Relaxed crystal structures

Co2Be3Si (C2), relaxed in r2SCAN:
{"group": "C2", "cell": {"a": 4.114, "b": 6.886, "c": 4.291, "beta": 117.81}, "sites": [["Co", "2a", 0, 0, 0], ["Be", "2a", 0, 0.3281, 0], ["Si", "2a", 0, 0.6636, 0], ["Co", "2b", 0, 0.7495, 0.5], ["Be", "2b", 0, 0.0763, 0.5], ["Be", "2b", 0, 0.4147, 0.5]]}

CoBeB (P3212), relaxed in r2SCAN:
{"group": "P3_212", "cell": {"a": 3.831, "c": 5.289}, "sites": [["Co", "3a", 0.4999, 0.5001, "2/3"], ["Be", "3a", 0.1507, 0.8493, "2/3"], ["B", "3a", 0.8208, 0.1792, "2/3"]]}

CoBeB (I4mm), relaxed in r2SCAN:
{"group": "I4mm", "cell": {"a": 2.534, "c": 6.986}, "sites": [["Co", "2a", 0, 0, 0], ["Be", "2a", 0, 0, 0.3113], ["B", "2a", 0, 0, 0.6535]]}

CoBeB (Cmcm), relaxed in r2SCAN:
{"group": "Cmcm", "cell": {"a": 3.126, "b": 6.988, "c": 4.087}, "sites": [["Co", "4c", 0, 0.2932, 0.25], ["Be", "4a", 0, 0, 0], ["B", "4c", 0, 0.6013, 0.25]]}

CoBeB (P-62m), no spin, relaxed in r2SCAN:
{"group": "P-62m", "cell": {"a": 5.146, "c": 2.911}, "sites": [["Co", "3f", 0.4098, 0, 0], ["Be", "3g", 0.7567, 0, 0.5], ["B", "1a", 0, 0, 0], ["B", "2d", "1/3", "2/3", 0.5]]}
